Relaxed surfaces of K2S12Sc12Ge3 (C2/m)

Miller indices refer to the conventional cell with roughly a = 6.5 Å, b = 11.3 Å, c = 16.8 Å, beta = 97.5°. A slab's termination, or an adsorbate's site, needn't be the most stable one. Unless it was free, the lattice is the bulk crystal's, which may come from another functional.

A (001) slab (3 Ge, 2 K, 12 S and 12 Sc atoms), relaxed in r2SCAN:
29
Lattice="6.5275 0 0 3.2707 5.6489 0 0 0 32.2729" pbc="T T F"
K 6.534 3.767 8.097
S 2.183 0.013 10.103
S 5.425 1.889 10.102
S 2.185 3.755 10.104
Sc 4.392 0.004 11.431
Sc 7.597 1.849 11.431
Sc 4.333 3.804 11.418
Ge 6.525 0.003 13.066
S 3.266 1.882 13.06
S 6.533 3.766 13.061
Sc 5.44 1.885 14.595
Sc 2.185 3.771 14.608
Sc 5.44 5.648 14.608
S 1.095 1.887 16.136
Ge 4.356 3.767 16.136
S 7.617 5.647 16.136
Sc 3.272 1.886 17.665
Sc 6.527 3.762 17.665
Sc 3.271 5.648 17.678
S 2.175 0.003 19.213
Ge 5.443 1.881 19.207
S 8.706 3.768 19.212
Sc 4.372 0.036 20.842
Sc 7.577 1.881 20.842
Sc 4.378 3.73 20.855
S 3.258 1.871 22.17
S 6.527 3.779 22.169
S 3.287 5.644 22.171
K 8.705 3.766 24.176

A (001) slab with Ge3S12Sc12 beyond the crystal's formula (12 Ge, 6 K, 48 S and 48 Sc atoms), relaxed in r2SCAN:
114
Lattice="6.5275 0 0 -0.0139 11.2979 0 0 0 48.9857" pbc="T T F"
K 6.51 7.537 7.967
S 1.107 1.909 10.092
S 4.367 3.774 10.1
S 1.07 5.667 10.109
S 4.346 7.549 10.11
S 1.084 9.399 10.109
S 4.332 11.291 10.099
Sc 2.151 0.031 11.328
Sc 5.469 1.858 11.313
Sc 2.211 3.789 11.322
Sc 5.391 5.632 11.387
Sc 2.189 7.507 11.401
Sc 5.435 9.476 11.369
Ge 0.011 0.016 13.053
S 3.266 1.885 13.06
S -0.001 3.77 13.065
Ge 3.258 5.651 13.065
S -0.007 7.534 13.075
S 3.254 9.416 13.067
Sc 4.376 0.001 14.577
Sc 1.092 1.891 14.563
Sc 4.339 3.774 14.583
Sc 1.096 5.645 14.587
Sc 4.347 7.533 14.574
Sc 1.065 9.437 14.581
S 2.186 0.001 16.131
S 5.437 1.888 16.132
Ge 2.174 3.767 16.134
S 5.439 5.647 16.136
S 2.162 7.539 16.136
Ge 5.429 9.417 16.133
Sc 3.256 1.888 17.666
Sc 0.005 3.762 17.666
Sc 3.255 5.645 17.686
Sc 6.511 7.539 17.669
Sc 3.262 9.412 17.667
Sc 6.512 11.295 17.683
S 4.355 0.004 19.212
Ge 1.085 1.88 19.207
S 4.351 3.769 19.213
S 1.083 5.653 19.213
Ge 4.341 7.529 19.208
S 1.08 9.418 19.213
Sc 2.154 0.037 20.844
Sc 5.48 1.882 20.844
Sc 5.411 5.685 20.846
Sc 2.209 7.531 20.846
Sc 2.15 3.727 20.858
Sc 5.406 9.377 20.859
S 3.28 1.883 22.171
S 6.515 3.781 22.17
S 3.247 5.631 22.173
S 0.009 7.532 22.171
S 3.244 9.43 22.17
S 6.504 11.28 22.172
K 4.353 0.001 24.493
K 4.348 3.768 24.493
K 1.082 5.65 24.493
K 1.077 9.417 24.493
S 5.421 1.886 26.815
S 2.182 3.787 26.813
S 5.442 5.637 26.816
S 2.15 7.535 26.815
S 5.439 9.436 26.814
S 2.172 11.286 26.816
Sc 0.023 0.041 28.127
Sc 3.221 1.887 28.14
Sc 0.019 3.733 28.14
Sc 3.28 5.691 28.128
Sc 6.477 7.536 28.142
Sc 3.275 9.381 28.142
S 4.35 -0.001 29.773
Ge 1.088 1.888 29.777
S 4.347 3.765 29.773
S 1.079 5.649 29.773
Ge 4.344 7.538 29.779
S 1.075 9.414 29.774
Sc 2.167 0.006 31.319
Sc 5.446 1.879 31.317
Sc 2.175 3.773 31.3
Sc 5.425 5.655 31.32
Sc 2.174 7.53 31.32
Sc 5.431 9.42 31.303
S 6.518 3.77 32.85
Ge 0.001 0.001 32.852
S 3.267 1.879 32.85
Ge 3.255 5.651 32.852
S -0.007 7.53 32.854
S 3.244 9.417 32.854
Sc 1.083 1.885 34.412
Sc 4.333 3.773 34.399
Sc 1.09 5.644 34.403
Sc 4.338 7.527 34.423
Sc 1.054 9.417 34.408
Sc 4.35 11.279 34.404
S 2.176 0.001 35.918
S 5.436 1.884 35.911
Ge 2.172 3.767 35.921
S 5.431 5.647 35.921
S 2.164 7.533 35.926
Ge 5.418 9.402 35.933
Sc 3.24 1.911 37.585
Sc 0.038 3.786 37.599
Sc 6.508 11.24 37.616
Sc 3.219 5.629 37.664
Sc 6.488 7.56 37.673
Sc 3.279 9.386 37.657
S 4.346 0.019 38.877
S 1.084 1.869 38.876
S 4.36 3.751 38.877
S 1.063 5.644 38.885
S 4.322 7.509 38.894
S 1.084 9.425 38.887
K 5.447 1.881 41.018

A (001) slab with K2 beyond the crystal's formula (6 Ge, 6 K, 24 S and 24 Sc atoms), relaxed in r2SCAN:
60
Lattice="6.5275 0 0 -0.0139 11.2979 0 0 0 32.2729" pbc="T T F"
K 3.26 1.856 8.01
K 6.488 4.071 8.001
K 3.217 9.153 8.018
S 1.069 1.923 10.063
S 4.345 3.76 10.097
S 1.089 5.682 10.144
S 4.377 7.511 10.132
S 1.081 9.397 10.101
S 4.316 11.268 10.068
Sc 5.465 9.43 11.426
Sc 2.103 11.29 11.436
Sc 5.448 1.837 11.45
Sc 2.181 3.818 11.457
Sc 5.408 5.656 11.479
Sc 2.201 7.509 11.467
S 3.259 1.876 13.046
Ge 6.525 0.001 13.055
S 6.518 3.755 13.061
Ge 3.262 5.65 13.081
S -0.006 7.532 13.073
S 3.253 9.421 13.06
Sc 4.354 -0.001 14.609
Sc 1.088 1.882 14.599
Sc 4.345 3.764 14.614
Sc 1.085 5.648 14.62
Sc 4.341 7.535 14.609
Sc 1.075 9.419 14.613
S 5.435 1.885 16.132
Ge 2.172 3.767 16.136
S 5.436 5.648 16.141
S 2.162 7.536 16.141
Ge 5.428 9.416 16.136
S 2.168 11.296 16.132
Sc 3.259 1.885 17.653
Sc -0.002 3.769 17.659
Sc 3.255 5.651 17.674
Sc 6.517 7.534 17.664
Sc 3.255 9.412 17.659
Sc -0.012 11.297 17.664
S 4.35 0.001 19.2
Ge 1.081 1.884 19.192
S 4.353 3.778 19.212
S 1.084 5.658 19.227
Ge 4.346 7.533 19.218
S 1.076 9.41 19.213
Sc 2.142 0.025 20.806
Sc 5.463 1.878 20.793
Sc 2.162 3.716 20.816
Sc 5.423 5.696 20.823
Sc 2.226 7.541 20.837
Sc 5.392 9.402 20.847
S 6.494 0.022 22.141
S 3.254 1.852 22.129
S -0.001 3.773 22.176
S 3.274 5.61 22.209
S 0.013 7.564 22.204
S 3.248 9.434 22.172
K 4.383 3.462 24.272
K 1.083 5.677 24.262
K 1.112 9.678 24.255

A (001) slab with K2S10Sc6 beyond the crystal's formula (3 Ge, 4 K, 22 S and 18 Sc atoms), relaxed in r2SCAN:
47
Lattice="6.5275 0 0 3.2707 5.6489 0 0 0 42.8328" pbc="T T F"
S 2.181 3.765 8.027
S 5.447 5.648 8.027
Sc 1.399 1.883 9.467
Sc 4.203 4.033 9.467
Sc 7.468 5.382 9.467
S 6.437 0.157 10.766
S 3.446 1.883 10.767
S 6.442 3.61 10.767
K 2.174 0.001 13.063
K 8.708 3.768 13.063
S 1.107 1.886 15.385
S 4.344 3.788 15.384
S 7.611 5.636 15.385
Sc 6.503 0.042 16.697
Sc 3.308 1.887 16.71
Sc 6.508 3.732 16.71
S 2.177 0.001 18.341
Ge 5.439 1.888 18.346
S 8.707 3.766 18.341
Sc 4.355 0.006 19.888
Sc 7.611 1.883 19.888
Sc 4.354 3.77 19.875
Ge 6.526 0.002 21.416
S 3.26 1.882 21.416
S 6.535 3.771 21.416
Sc 2.185 3.771 22.945
Sc 5.44 5.647 22.945
Sc 5.442 1.883 22.958
S 4.348 0.003 24.492
S 7.616 1.887 24.492
Ge 4.356 3.766 24.487
Sc 3.287 1.921 26.123
Sc 6.488 3.767 26.123
Sc 3.292 5.611 26.136
S 2.184 0.017 27.448
S 5.452 1.866 27.449
S 8.689 3.767 27.448
K 4.351 0.003 29.77
K 7.615 1.885 29.77
S 3.354 2.043 32.065
S 6.35 3.77 32.065
S 3.359 5.497 32.067
Sc 2.328 0.272 33.366
Sc 5.593 1.621 33.366
Sc 8.397 3.77 33.366
S 4.349 0.005 34.806
S 7.614 1.888 34.806
